Relaxed surfaces of V3Co2B4 (Immm)

Miller indices refer to the conventional cell with roughly a = 3.0 Å, b = 18.3 Å, c = 2.9 Å. A slab's termination, or an adsorbate's site, needn't be the most stable one. Unless it was free, the lattice is the bulk crystal's, which may come from another functional.

A (121) slab (40 B, 20 Co and 30 V atoms), relaxed in r2SCAN:
90
Lattice="4.2405 0 0 -0.0952 18.4157 0 0 0 24.0542" pbc="T T F"
B 0.074 1.222 7.286
B 0.026 10.43 7.286
V 2.136 1.86 7.523
V 2.088 11.068 7.523
B 3.226 7.598 7.716
B 3.178 16.806 7.716
B 3.211 0.047 7.837
B 3.163 9.255 7.837
Co 0.021 3.214 7.927
Co -0.027 12.422 7.927
V 1.04 8.494 7.996
V 0.992 17.702 7.996
Co 2.13 4.402 8.202
Co 2.082 13.61 8.202
B 2.117 6.513 8.35
B 2.069 15.721 8.35
V -0.006 5.844 8.396
V -0.054 15.052 8.396
B 2.228 0.674 9.312
B 2.181 9.882 9.312
V 0.069 1.346 9.492
V 0.022 10.554 9.492
B 1.13 7.132 9.735
B 1.082 16.34 9.735
Co 2.198 2.753 9.832
Co 2.15 11.96 9.832
V 3.233 7.974 9.973
V 3.186 17.182 9.973
Co 0.077 3.959 10.117
Co 0.03 13.167 10.117
B 1.127 8.798 10.161
B 1.08 18.006 10.161
V 2.212 5.383 10.42
V 2.165 14.591 10.42
B 0.089 6.038 10.583
B 0.042 15.246 10.583
B 0.147 0.247 11.41
B 0.1 9.455 11.41
V 2.258 0.912 11.549
V 2.21 10.12 11.549
B 3.299 6.664 11.83
B 3.251 15.872 11.83
Co 0.142 2.32 11.894
Co 0.094 11.528 11.894
V 1.179 7.5 12.027
V 1.131 16.708 12.027
Co 2.264 3.472 12.161
B 3.3 8.336 12.224
Co 2.216 12.68 12.161
B 3.252 17.543 12.224
V 0.148 4.88 12.505
V 0.1 14.088 12.505
B 2.259 5.545 12.644
B 2.211 14.753 12.644
B 2.269 8.962 13.472
B 2.221 18.17 13.472
V 0.193 0.409 13.634
V 0.146 9.617 13.634
Co 2.328 1.833 13.937
B 1.231 6.202 13.894
Co 2.281 11.041 13.937
B 1.183 15.409 13.894
V 3.365 7.026 14.081
V 3.318 16.234 14.081
Co 0.208 3.039 14.223
Co 0.161 12.247 14.223
B 1.228 7.867 14.319
B 1.181 17.075 14.319
V 2.336 4.446 14.562
V 2.289 13.654 14.562
B 0.178 5.118 14.743
B 0.13 14.326 14.743
B 0.241 8.487 15.705
V 2.364 9.156 15.658
B 0.194 17.695 15.705
V 2.317 18.364 15.658
Co 0.276 1.39 15.852
Co 0.228 10.598 15.852
Co 2.385 2.578 16.128
V 1.318 6.506 16.058
Co 2.338 11.786 16.128
V 1.271 15.714 16.058
B 3.436 5.745 16.218
B 3.388 14.953 16.218
B 3.373 7.402 16.338
B 3.325 16.61 16.338
V 0.27 3.932 16.532
V 0.222 13.14 16.532
B 2.332 4.57 16.768
B 2.284 13.778 16.768

A (010) slab (8 B, 4 Co and 6 V atoms, net moment 0.8 μB), relaxed in r2SCAN:
18
Lattice="2.9647 0 0 0 3.0319 0 0 0 31.3533" pbc="T T F"
Co 1.482 1.516 7.322
V 0 0 8.685
B 1.482 1.516 9.446
B 0 1.516 10.328
V 1.482 0 11.194
B 0 1.516 12.063
B 1.482 1.516 12.978
V 0 0 13.667
Co 1.482 1.516 15.115
Co 0 0 16.239
V 1.482 1.516 17.686
B 0 0 18.375
B 1.482 0 19.291
V 0 1.516 20.16
B 1.482 0 21.026
B 0 0 21.907
V 1.482 1.516 22.668
Co 0 0 24.031

A (101) slab (40 B, 20 Co and 30 V atoms, net moment 0.1 μB), relaxed in r2SCAN:
90
Lattice="4.2405 0 0 0 17.9211 0 0 0 25.1586" pbc="T T F"
B 1.094 0.822 7.293
B 1.094 17.099 7.293
V 3.151 0 7.457
B 0.007 1.782 8.161
B 0.007 16.139 8.161
V 2.124 2.417 8.365
V 0.004 6.48 8.417
B 2.2 7.166 8.353
B 2.2 10.756 8.352
V 0.005 11.442 8.417
V 2.125 15.504 8.364
Co 0.006 3.867 8.478
Co 2.125 5.074 8.467
Co 2.125 12.847 8.466
Co 0.006 14.054 8.477
B 1.096 8.113 9.232
B 1.096 9.81 9.231
V 1.109 -0.001 9.445
B 3.258 0.865 9.41
V 3.214 8.961 9.398
B 3.258 17.055 9.41
V 0.09 2.454 10.45
B 0.102 7.218 10.44
B 0.103 10.704 10.44
Co 2.204 14.034 10.45
V 0.09 15.465 10.449
B 2.208 1.758 10.466
Co 2.204 3.887 10.45
Co 0.087 5.084 10.473
V 2.201 6.524 10.467
V 2.201 11.399 10.467
Co 0.087 12.838 10.473
B 2.208 16.162 10.466
V 3.288 -0.001 11.534
B 1.175 0.861 11.542
B 3.294 8.102 11.501
V 1.174 8.961 11.488
B 3.294 9.82 11.501
B 1.176 17.058 11.542
B 0.138 1.773 12.584
V 2.265 2.463 12.587
Co 0.145 3.902 12.592
Co 2.261 5.059 12.566
V 0.141 6.498 12.572
B 2.268 7.188 12.574
B 2.268 10.735 12.574
V 0.141 11.426 12.572
Co 2.261 12.863 12.566
Co 0.145 14.018 12.592
V 2.265 15.456 12.587
B 0.138 16.147 12.584
B 1.23 8.099 13.616
V 3.358 8.961 13.625
B 1.23 9.824 13.617
V 1.232 -0.001 13.67
B 3.352 0.858 13.658
B 3.352 17.061 13.658
B 2.303 1.742 14.719
V 0.205 2.437 14.691
Co 2.319 3.876 14.686
Co 0.202 5.074 14.708
V 2.316 6.507 14.709
B 0.198 7.202 14.693
B 0.198 10.72 14.693
V 2.316 11.416 14.709
Co 0.201 12.848 14.709
Co 2.319 14.044 14.686
V 0.204 15.482 14.691
B 2.303 16.178 14.719
B 3.388 8.096 15.748
V 1.296 8.961 15.713
B 3.388 9.826 15.748
V 3.433 -0.001 15.76
B 1.31 0.848 15.927
B 1.31 17.072 15.927
V 2.401 2.48 16.741
Co 0.281 3.886 16.691
Co 2.4 5.094 16.681
Co 2.399 12.828 16.682
Co 0.281 14.034 16.693
V 2.401 15.44 16.742
B 0.206 1.795 16.806
V 0.281 6.544 16.794
V 0.281 11.378 16.794
B 0.206 16.126 16.806
B 2.399 7.179 16.998
B 2.399 10.743 16.998
V 3.495 8.961 17.702
B 1.312 8.139 17.866
B 1.312 9.783 17.866

A (141) slab (48 B, 24 Co and 36 V atoms), relaxed in r2SCAN:
108
Lattice="4.2405 0 0 -0.1903 19.8257 0 0 0 25.5742" pbc="T T F"
Co 4.183 4.479 7.519
Co 1.968 14.392 7.519
B 1.065 7.758 7.656
B 3.09 17.671 7.656
B 0.089 0.7 7.831
B 2.114 10.613 7.831
V 2.072 5.884 7.991
B -0.048 6.569 8.045
V -0.144 15.797 7.991
B 1.977 16.482 8.045
V 3.12 8.571 8.12
B 1 9.358 8.141
V 0.905 18.484 8.12
B 3.025 19.271 8.141
V 2.147 1.316 8.19
V -0.069 11.229 8.19
Co 0.038 2.545 8.721
Co 2.063 12.458 8.721
Co 2.157 3.67 9.112
Co -0.059 13.583 9.112
B 3.209 6.877 9.536
B 0.994 16.79 9.536
B 0.017 9.677 9.699
B 2.042 19.59 9.699
V 0.046 4.991 9.787
V 2.071 14.904 9.787
V 1.068 7.652 9.939
V 3.093 17.565 9.939
V 0.082 0.394 10.032
V 2.108 10.307 10.032
B 2.166 5.603 10.121
B -0.049 15.516 10.121
B 3.203 8.426 10.294
B 0.987 18.339 10.294
Co 2.203 1.717 10.605
Co -0.012 11.63 10.605
Co 0.087 2.757 11.109
Co 2.112 12.67 11.109
B 1.131 5.959 11.465
B 3.157 15.872 11.465
V 2.211 4.05 11.706
B 2.176 8.797 11.657
V -0.004 13.962 11.706
B -0.039 18.709 11.657
V 3.25 6.736 11.836
V 1.034 16.649 11.836
V 0.049 9.43 11.926
V 2.074 19.343 11.926
B 0.093 4.68 12.017
B 2.118 14.592 12.017
B 1.134 7.524 12.212
B 3.159 17.436 12.212
Co 0.142 0.823 12.547
Co 2.167 10.736 12.547
Co 2.264 1.837 13.027
Co 0.049 11.75 13.027
B 3.297 5.05 13.362
B 1.081 14.963 13.362
V 0.142 3.143 13.648
B 0.098 7.894 13.557
V 2.167 13.056 13.648
B 2.123 17.807 13.557
V 1.181 5.837 13.738
V 3.206 15.75 13.738
B 2.255 3.777 13.917
V 2.22 8.524 13.869
B 0.039 13.69 13.917
V 0.004 18.437 13.869
B 3.299 6.614 14.109
B 1.084 16.527 14.109
Co 0.104 9.816 14.465
Co 2.129 19.729 14.465
Co 0.203 0.943 14.969
Co 2.228 10.856 14.969
B 1.228 4.148 15.28
B 3.253 14.06 15.28
V 2.323 2.267 15.543
B 2.265 6.97 15.453
V 0.108 12.18 15.543
B 0.049 16.883 15.453
V 3.363 4.921 15.635
V 1.148 14.834 15.635
V 0.145 7.582 15.787
V 2.17 17.495 15.787
B 0.173 2.896 15.875
B 2.199 12.809 15.875
B 1.222 5.696 16.038
B 3.247 15.609 16.038
Co 2.274 8.904 16.462
Co 0.059 18.816 16.462
Co 2.368 0.115 16.853
Co 0.152 10.028 16.853
V 0.259 1.345 17.384
B 3.431 3.215 17.433
V 2.284 11.258 17.384
B 1.215 13.128 17.433
V 1.31 4.002 17.454
B 0.238 6.004 17.529
V 3.335 13.915 17.454
B 2.263 15.917 17.529
V 2.359 6.69 17.584
V 0.144 16.602 17.584
B 2.317 1.961 17.743
B 0.101 11.874 17.743
B 3.366 4.815 17.918
B 1.151 14.728 17.918
Co 0.248 8.094 18.055
Co 2.273 18.007 18.055

A (170) slab (48 B, 24 Co and 36 V atoms), relaxed in r2SCAN:
108
Lattice="2.9647 0 0 0 27.7778 0 0 0 25.105" pbc="T T F"
B 0 5.394 7.34
B 1.482 19.282 7.34
B 1.482 9.283 7.359
B 0 23.172 7.359
V 0 3.143 7.642
V 1.482 17.032 7.642
Co 1.482 1.018 7.744
B 1.482 4.741 7.737
B 0 8.64 7.745
Co 1.482 12.981 7.686
Co 0 14.906 7.744
B 0 18.63 7.737
B 1.482 22.529 7.745
Co 0 26.869 7.686
V 1.482 6.984 7.764
V 0 10.835 7.768
V 0 20.873 7.764
V 1.482 24.724 7.768
B 1.482 11.558 9.242
B 0 25.447 9.242
B 0 7.589 9.28
B 1.482 21.478 9.28
V 0 5.383 9.542
V 1.482 19.272 9.542
Co 0 1.414 9.562
Co 1.482 3.321 9.635
V 1.482 9.277 9.648
Co 1.482 15.302 9.562
Co 0 17.21 9.635
V 0 23.166 9.648
V 0 13.178 9.671
V 1.482 27.067 9.671
B 0 10.976 9.936
B 1.482 24.865 9.936
B 1.482 6.986 9.975
B 0 20.874 9.975
B 0 0 11.192
B 1.482 13.889 11.192
B 0 9.869 11.267
B 1.482 23.758 11.267
Co 0 3.685 11.526
V 0 7.667 11.514
Co 1.482 17.574 11.526
V 1.482 21.556 11.514
V 1.482 1.604 11.639
Co 1.482 5.598 11.615
V 1.482 11.585 11.576
V 0 15.493 11.639
Co 0 19.487 11.615
V 0 25.474 11.576
B 0 13.3 11.886
B 1.482 27.189 11.886
B 1.482 9.279 11.955
B 0 23.168 11.955
B 0 2.314 13.15
B 1.482 16.203 13.15
B 0 12.182 13.219
B 1.482 26.071 13.219
V 0 0.008 13.529
Co 0 5.995 13.49
V 0 9.989 13.466
V 1.482 13.897 13.529
Co 1.482 19.884 13.49
V 1.482 23.878 13.466
V 1.482 3.926 13.591
Co 1.482 7.908 13.579
V 0 17.815 13.591
Co 0 21.797 13.579
B 1.482 1.724 13.838
B 0 15.613 13.838
B 1.482 11.593 13.913
B 0 25.482 13.913
B 0 4.608 15.13
B 1.482 18.496 15.13
B 1.482 0.617 15.169
B 0 14.506 15.169
V 0 12.304 15.434
V 1.482 26.193 15.434
V 0 2.316 15.457
Co 0 8.273 15.47
Co 1.482 10.18 15.543
V 1.482 16.205 15.457
Co 1.482 22.161 15.47
Co 0 24.069 15.543
V 1.482 6.21 15.563
V 0 20.099 15.563
B 1.482 4.004 15.825
B 0 17.893 15.825
B 0 0.035 15.863
B 1.482 13.924 15.863
V 1.482 0.758 17.337
V 0 4.609 17.341
V 0 14.647 17.337
V 1.482 18.498 17.341
B 1.482 2.953 17.36
B 0 6.853 17.368
Co 0 10.576 17.361
Co 1.482 12.501 17.419
B 0 16.842 17.36
B 1.482 20.741 17.368
Co 1.482 24.465 17.361
Co 0 26.39 17.419
V 1.482 8.45 17.463
V 0 22.339 17.463
B 0 2.31 17.746
B 1.482 16.199 17.746
B 1.482 6.2 17.765
B 0 20.089 17.765
